Relaxed structures: Pm-3m TiRe(100) on Pnna GeAsSe(001)

10 cells of TiRe(100) on 2 of GeAsSe(001), with [03-1] along [100]; the film is strained by +4.0% and +4.0% in the plane and −3.8% along its normal. The learned potential PET-MAD placed the film on the substrate, for up to three pairs of terminations. DFT then relaxed up to 6 Å on each side of the interface, with the rest of the substrate held and the rest of the film rigid, and the same atoms of each slab alone.

The interface (32 As, 32 Ge, 40 Re, 32 Se and 40 Ti atoms), relaxed in r2SCAN+rVV10:
176
Lattice="10.1823 0 0 0 10.1889 0 0 0 48" pbc="T T F"
Se 4.739 1.583 7.404
Se 9.83 1.583 7.404
Se 2.9 8.609 7.402
Se 7.992 8.609 7.402
As 2.148 4.232 7.68
As 7.239 4.232 7.68
As 0.402 5.965 7.679
As 5.493 5.965 7.679
Ge 3.823 0 8.887
Ge 8.914 0 8.887
Ge 1.03 2.556 9.079
Ge 6.122 2.556 9.079
Ge 1.521 7.64 9.08
Ge 6.612 7.64 9.08
Ge 3.821 5.096 9.283
Ge 8.912 5.096 9.283
As 2.145 0.879 10.479
As 7.237 0.879 10.479
As 0.406 9.315 10.484
As 5.497 9.315 10.484
Se 4.718 3.491 10.758
Se 9.809 3.491 10.758
Se 2.925 6.698 10.758
Se 8.016 6.698 10.758
Se 2.181 3.502 13.381
Se 7.272 3.502 13.381
Se 0.365 6.687 13.381
Se 5.456 6.687 13.381
As 4.691 0.873 13.616
As 9.783 0.873 13.616
As 2.945 9.316 13.616
As 8.037 9.316 13.616
Ge 1.273 5.094 14.867
Ge 6.364 5.094 14.867
Ge 3.595 2.547 15.043
Ge 8.687 2.547 15.043
Ge 4.041 7.642 15.043
Ge 9.133 7.642 15.043
Ge 1.273 0 15.218
Ge 6.364 0 15.218
As 4.691 4.222 16.469
As 9.783 4.222 16.469
As 2.945 5.967 16.469
As 8.037 5.967 16.469
Se 2.181 1.592 16.704
Se 7.272 1.592 16.704
Se 0.365 8.597 16.704
Se 5.456 8.597 16.704
Se 4.726 1.592 19.303
Se 9.818 1.592 19.303
Se 2.91 8.597 19.303
Se 8.002 8.597 19.303
As 2.146 4.222 19.538
As 7.237 4.222 19.538
As 0.4 5.967 19.538
As 5.491 5.967 19.538
Ge 3.818 0 20.789
Ge 8.909 0 20.789
Ge 1.05 2.547 20.964
Ge 6.141 2.547 20.964
Ge 1.496 7.642 20.964
Ge 6.587 7.642 20.964
Ge 3.818 5.094 21.14
Ge 8.909 5.094 21.14
As 2.146 0.873 22.391
As 7.237 0.873 22.391
As 0.4 9.316 22.391
As 5.491 9.316 22.391
Se 4.726 3.502 22.626
Se 9.818 3.502 22.626
Se 2.91 6.687 22.626
Se 8.002 6.687 22.626
As 4.367 0.692 25.014
Se 2.689 3.925 25.227
As 7.969 9.492 25.297
As 3.009 8.874 25.364
As 9.695 1.032 25.521
Se 9.847 5.843 25.59
Se 6.73 2.957 26.396
Ge 2.962 1.989 26.573
Ge 1.86 5.669 26.586
Se 5.573 6.303 26.561
Ge 1.436 0.044 26.688
Ge 6.119 0.453 26.722
Ge 8.876 7.685 26.752
Ge 3.535 7.408 27.349
Ge 8.818 2.397 27.499
Ge 6.024 4.373 28.37
As 7.221 6.961 28.398
Se 0.426 8.078 28.383
As 3.639 2.211 28.996
As 9.603 4.325 29.004
Se 7.645 0.14 29.103
Se 0.616 1.068 29.11
As 2.52 5.258 29.066
Se 4.562 9.308 29.057
Re 7.599 5.25 30.133
Re 3.498 7.313 30.142
Re 8.627 2.193 30.207
Re 1.47 3.188 30.169
Re 4.459 4.178 30.227
Re 0.499 6.285 30.236
Re 2.62 0.221 30.267
Re 5.591 1.165 30.27
Re 6.579 8.378 30.253
Re 9.705 9.362 30.315
Ti 6.611 3.226 31.676
Ti 5.505 6.284 31.662
Ti 8.621 7.26 31.713
Ti 1.575 8.289 31.718
Ti 7.63 0.161 31.809
Ti 0.471 1.196 31.798
Ti 3.538 2.199 31.799
Ti 9.627 4.251 31.752
Ti 2.493 5.266 31.777
Ti 4.578 9.339 31.794
Re 5.59 1.191 33.249
Re 1.496 3.22 33.233
Re 4.56 4.251 33.215
Re 7.596 5.256 33.194
Re 0.473 6.287 33.225
Re 3.543 7.284 33.239
Re 6.592 8.3 33.227
Re 9.663 9.322 33.235
Re 2.523 0.161 33.251
Re 8.626 2.218 33.252
Ti 7.613 0.166 34.741
Ti 0.493 1.18 34.734
Ti 3.545 2.207 34.732
Ti 6.592 3.232 34.706
Ti 9.645 4.239 34.72
Ti 2.518 5.254 34.729
Ti 5.578 6.27 34.705
Ti 8.623 7.29 34.718
Ti 1.504 8.31 34.722
Ti 4.563 9.323 34.733
Re 2.523 0.165 36.238
Re 5.577 1.184 36.238
Re 8.632 2.203 36.238
Re 1.504 3.222 36.238
Re 4.559 4.241 36.238
Re 7.614 5.26 36.238
Re 0.486 6.278 36.238
Re 3.541 7.297 36.238
Re 6.595 8.316 36.238
Re 9.65 9.335 36.238
Ti 7.615 0.17 37.701
Ti 0.487 1.189 37.701
Ti 3.542 2.208 37.701
Ti 6.596 3.227 37.701
Ti 9.651 4.246 37.701
Ti 2.523 5.265 37.701
Ti 5.578 6.283 37.701
Ti 8.633 7.302 37.701
Ti 1.505 8.321 37.701
Ti 4.56 9.34 37.701
Re 2.521 0.168 39.33
Re 5.576 1.187 39.33
Re 8.631 2.206 39.33
Re 1.503 3.225 39.33
Re 4.558 4.243 39.33
Re 7.613 5.262 39.33
Re 0.485 6.281 39.33
Re 3.54 7.3 39.33
Re 6.594 8.319 39.33
Re 9.649 9.338 39.33
Ti 7.613 0.168 40.616
Ti 0.485 1.187 40.616
Ti 3.54 2.205 40.616
Ti 6.595 3.224 40.616
Ti 9.649 4.243 40.616
Ti 2.522 5.262 40.616
Ti 5.577 6.281 40.616
Ti 8.631 7.3 40.616
Ti 1.504 8.319 40.616
Ti 4.558 9.338 40.616

The strained slab of Pm-3m TiRe(100) alone (40 Re and 40 Ti atoms), relaxed in r2SCAN+rVV10:
80
Lattice="10.1823 0 0 0 10.1889 0 0 0 24" pbc="T T F"
Re 1.865 0.235 6.86
Re 6.278 0.969 6.861
Re 8.768 1.801 6.914
Re 1.243 2.699 6.927
Re 8.041 5.188 6.936
Re 0.095 6.195 6.933
Re 6.892 8.694 6.929
Re 9.558 9.594 6.913
Re 4.563 4.357 7.29
Re 3.587 7.04 7.288
Ti 3.463 2.022 8.225
Ti 2.197 5.051 8.245
Ti 5.945 6.343 8.248
Ti 4.677 9.374 8.227
Ti 6.744 3.132 8.303
Ti 1.397 8.26 8.3
Ti 9.651 4.076 8.443
Ti 8.673 7.315 8.44
Ti 7.711 0.113 8.621
Ti 0.433 1.089 8.621
Re 4.551 4.2 9.628
Re 3.591 7.195 9.627
Re 2.562 0.061 9.807
Re 5.581 1.145 9.807
Re 1.55 3.129 9.889
Re 7.673 5.194 9.865
Re 0.469 6.2 9.863
Re 6.593 8.265 9.889
Re 8.626 2.159 9.963
Re 9.699 9.233 9.963
Ti 3.564 2.122 11.344
Ti 2.536 5.195 11.346
Ti 5.607 6.201 11.346
Ti 4.578 9.274 11.344
Ti 7.599 0.094 11.439
Ti 0.544 1.112 11.439
Ti 6.581 3.162 11.364
Ti 9.678 4.184 11.398
Ti 8.648 7.211 11.398
Ti 1.561 8.233 11.364
Re 2.544 0.096 12.877
Re 5.599 1.115 12.877
Re 8.653 2.134 12.877
Re 1.526 3.153 12.877
Re 4.581 4.172 12.877
Re 7.635 5.191 12.877
Re 0.508 6.209 12.877
Re 3.562 7.228 12.877
Re 6.617 8.247 12.877
Re 9.672 9.266 12.877
Ti 7.636 0.101 14.34
Ti 0.509 1.12 14.34
Ti 3.563 2.139 14.34
Ti 6.618 3.158 14.34
Ti 9.673 4.177 14.34
Ti 2.545 5.196 14.34
Ti 5.6 6.214 14.34
Ti 8.655 7.233 14.34
Ti 1.527 8.252 14.34
Ti 4.582 9.271 14.34
Re 2.543 0.099 15.969
Re 5.598 1.118 15.969
Re 8.652 2.137 15.969
Re 1.525 3.155 15.969
Re 4.58 4.174 15.969
Re 7.634 5.193 15.969
Re 0.507 6.212 15.969
Re 3.561 7.231 15.969
Re 6.616 8.25 15.969
Re 9.671 9.269 15.969
Ti 7.635 0.099 17.255
Ti 0.507 1.117 17.255
Ti 3.562 2.136 17.255
Ti 6.616 3.155 17.255
Ti 9.671 4.174 17.255
Ti 2.543 5.193 17.255
Ti 5.598 6.212 17.255
Ti 8.653 7.231 17.255
Ti 1.525 8.25 17.255
Ti 4.58 9.269 17.255

The interface (32 As, 32 Ge, 40 Re, 32 Se and 40 Ti atoms), relaxed in r2SCAN+rVV10:
176
Lattice="10.1823 0 0 0 10.1889 0 0 0 48" pbc="T T F"
Se 4.739 1.583 7.422
Se 9.83 1.583 7.422
Se 2.9 8.609 7.42
Se 7.992 8.609 7.42
As 2.148 4.232 7.698
As 7.239 4.232 7.698
As 0.402 5.965 7.697
As 5.493 5.965 7.697
Ge 3.823 0 8.904
Ge 8.914 0 8.904
Ge 1.03 2.556 9.096
Ge 6.122 2.556 9.096
Ge 1.521 7.64 9.098
Ge 6.612 7.64 9.098
Ge 3.821 5.096 9.301
Ge 8.912 5.096 9.301
As 2.145 0.879 10.496
As 7.237 0.879 10.496
As 0.406 9.315 10.502
As 5.497 9.315 10.502
Se 4.718 3.491 10.776
Se 9.809 3.491 10.776
Se 2.925 6.698 10.776
Se 8.016 6.698 10.776
Se 2.181 3.502 13.399
Se 7.272 3.502 13.399
Se 0.365 6.687 13.399
Se 5.456 6.687 13.399
As 4.691 0.873 13.634
As 9.783 0.873 13.634
As 2.945 9.316 13.634
As 8.037 9.316 13.634
Ge 1.273 5.094 14.885
Ge 6.364 5.094 14.885
Ge 3.595 2.547 15.06
Ge 8.687 2.547 15.06
Ge 4.041 7.642 15.06
Ge 9.133 7.642 15.06
Ge 1.273 0 15.236
Ge 6.364 0 15.236
As 4.691 4.222 16.487
As 9.783 4.222 16.487
As 2.945 5.967 16.487
As 8.037 5.967 16.487
Se 2.181 1.592 16.722
Se 7.272 1.592 16.722
Se 0.365 8.597 16.722
Se 5.456 8.597 16.722
Se 4.726 1.592 19.321
Se 9.818 1.592 19.321
Se 2.91 8.597 19.321
Se 8.002 8.597 19.321
As 2.146 4.222 19.556
As 7.237 4.222 19.556
As 0.4 5.967 19.556
As 5.491 5.967 19.556
Ge 3.818 0 20.806
Ge 8.909 0 20.806
Ge 1.05 2.547 20.982
Ge 6.141 2.547 20.982
Ge 1.496 7.642 20.982
Ge 6.587 7.642 20.982
Ge 3.818 5.094 21.158
Ge 8.909 5.094 21.158
As 2.146 0.873 22.408
As 7.237 0.873 22.408
As 0.4 9.316 22.408
As 5.491 9.316 22.408
Se 4.726 3.502 22.643
Se 9.818 3.502 22.643
Se 2.91 6.687 22.643
Se 8.002 6.687 22.643
As 4.66 1.01 25.204
As 3.525 9.041 25.217
As 9.997 0.82 25.254
Se 9.943 6.343 25.372
As 8.01 9.638 25.466
Se 4.997 5.482 25.819
Se 1.623 3.497 25.892
Se 7.566 3.322 26.095
Ge 1.709 10.053 26.483
Ge 6.567 1.051 26.875
Ge 8.959 7.891 26.863
Ge 3.161 1.882 26.95
Ge 1.45 5.707 26.986
Ge 3.723 7.104 27.031
Ge 9.686 2.505 27.128
Ge 6.27 4.798 27.765
Se 0.803 8.474 28.215
As 7.446 6.916 28.421
As 4.416 2.571 29.161
As 0.189 4.795 29.158
Se 5.223 9.549 29.211
Se 8.412 0.433 29.278
As 3.423 5.695 29.301
Se 1.36 1.49 29.375
Ti 9.416 2.638 30.312
Ti 6.387 1.512 30.393
Ti 2.315 3.644 30.409
Ti 5.48 4.572 30.398
Ti 8.436 5.699 30.479
Ti 1.311 6.801 30.461
Ti 7.388 8.545 30.461
Ti 0.302 9.649 30.515
Ti 3.353 0.496 30.56
Ti 4.362 7.65 30.552
Re 7.435 3.572 31.814
Re 8.441 0.535 31.926
Re 4.362 2.561 31.903
Re 0.321 4.637 31.892
Re 3.352 5.622 31.935
Re 6.396 6.631 31.907
Re 9.465 7.67 31.913
Re 2.342 8.688 31.94
Re 5.394 9.693 31.936
Re 1.306 1.572 31.968
Ti 6.422 1.553 33.407
Ti 9.453 2.584 33.382
Ti 2.325 3.603 33.422
Ti 5.395 4.588 33.404
Ti 8.457 5.611 33.425
Ti 1.322 6.643 33.44
Ti 7.42 8.699 33.43
Ti 3.359 0.547 33.467
Ti 4.375 7.657 33.468
Ti 0.282 9.726 33.451
Re 8.447 0.547 34.945
Re 4.382 2.576 34.935
Re 7.432 3.592 34.932
Re 0.295 4.612 34.941
Re 3.362 5.625 34.943
Re 6.421 6.642 34.941
Re 9.464 7.67 34.946
Re 5.395 9.71 34.945
Re 1.312 1.563 34.958
Re 2.334 8.692 34.958
Ti 3.361 0.536 36.403
Ti 6.416 1.555 36.403
Ti 9.471 2.574 36.403
Ti 2.343 3.593 36.403
Ti 5.398 4.612 36.403
Ti 8.452 5.631 36.403
Ti 1.325 6.65 36.403
Ti 4.379 7.669 36.403
Ti 7.434 8.688 36.403
Ti 0.306 9.706 36.403
Re 8.455 0.539 37.903
Re 1.327 1.557 37.903
Re 4.382 2.576 37.903
Re 7.437 3.595 37.903
Re 0.309 4.614 37.903
Re 3.364 5.633 37.903
Re 6.418 6.652 37.903
Re 9.473 7.671 37.903
Re 2.345 8.69 37.903
Re 5.4 9.709 37.903
Ti 3.366 0.541 39.419
Ti 6.42 1.56 39.419
Ti 9.475 2.579 39.419
Ti 2.348 3.598 39.419
Ti 5.402 4.616 39.419
Ti 8.457 5.635 39.419
Ti 1.329 6.654 39.419
Ti 4.384 7.673 39.419
Ti 7.439 8.692 39.419
Ti 0.311 9.711 39.419
Re 8.457 0.54 40.591
Re 1.329 1.559 40.591
Re 4.384 2.578 40.591
Re 7.438 3.597 40.591
Re 0.311 4.615 40.591
Re 3.365 5.634 40.591
Re 6.42 6.653 40.591
Re 9.475 7.672 40.591
Re 2.347 8.691 40.591
Re 5.402 9.71 40.591

The strained slab of Pm-3m TiRe(100) alone (40 Re and 40 Ti atoms), relaxed in r2SCAN+rVV10:
80
Lattice="10.1823 0 0 0 10.1889 0 0 0 24" pbc="T T F"
Ti 3.353 0.53 6.994
Ti 6.407 1.549 6.994
Ti 9.462 2.569 6.994
Ti 2.335 3.587 6.994
Ti 5.39 4.606 6.994
Ti 8.444 5.625 6.994
Ti 1.317 6.644 6.994
Ti 4.372 7.662 6.994
Ti 7.426 8.682 6.994
Ti 0.298 9.701 6.994
Re 8.445 0.531 8.285
Re 1.317 1.549 8.285
Re 4.372 2.569 8.285
Re 7.427 3.587 8.285
Re 0.299 4.606 8.285
Re 3.354 5.625 8.285
Re 6.408 6.644 8.285
Re 9.463 7.663 8.285
Re 2.335 8.682 8.285
Re 5.39 9.701 8.285
Ti 3.354 0.531 9.886
Ti 6.409 1.55 9.886
Ti 9.463 2.569 9.886
Ti 2.336 3.587 9.886
Ti 5.391 4.606 9.886
Ti 8.445 5.625 9.886
Ti 1.317 6.644 9.886
Ti 4.372 7.663 9.886
Ti 7.427 8.682 9.886
Ti 0.299 9.701 9.886
Re 8.446 0.529 11.365
Re 1.318 1.548 11.365
Re 4.373 2.567 11.365
Re 7.428 3.586 11.365
Re 0.3 4.605 11.365
Re 3.355 5.624 11.365
Re 6.41 6.643 11.365
Re 9.464 7.662 11.365
Re 2.336 8.68 11.365
Re 5.391 9.699 11.365
Ti 3.355 0.527 12.843
Ti 6.41 1.546 12.843
Ti 9.464 2.565 12.843
Ti 2.337 3.584 12.843
Ti 5.391 4.603 12.843
Ti 8.446 5.622 12.843
Ti 1.319 6.641 12.843
Ti 4.373 7.66 12.843
Ti 7.428 8.679 12.843
Ti 0.3 9.697 12.843
Re 8.449 0.53 14.343
Re 1.321 1.549 14.343
Re 4.376 2.567 14.343
Re 7.431 3.586 14.343
Re 0.303 4.605 14.343
Re 3.357 5.624 14.343
Re 6.412 6.643 14.343
Re 9.467 7.662 14.343
Re 2.339 8.681 14.343
Re 5.394 9.7 14.343
Ti 3.36 0.532 15.859
Ti 6.414 1.551 15.859
Ti 9.469 2.57 15.859
Ti 2.342 3.589 15.859
Ti 5.396 4.607 15.859
Ti 8.451 5.626 15.859
Ti 1.323 6.645 15.859
Ti 4.378 7.664 15.859
Ti 7.433 8.683 15.859
Ti 0.305 9.702 15.859
Re 8.451 0.531 17.031
Re 1.323 1.55 17.031
Re 4.378 2.569 17.031
Re 7.432 3.588 17.031
Re 0.305 4.606 17.031
Re 3.359 5.625 17.031
Re 6.414 6.644 17.031
Re 9.469 7.663 17.031
Re 2.341 8.682 17.031
Re 5.396 9.701 17.031
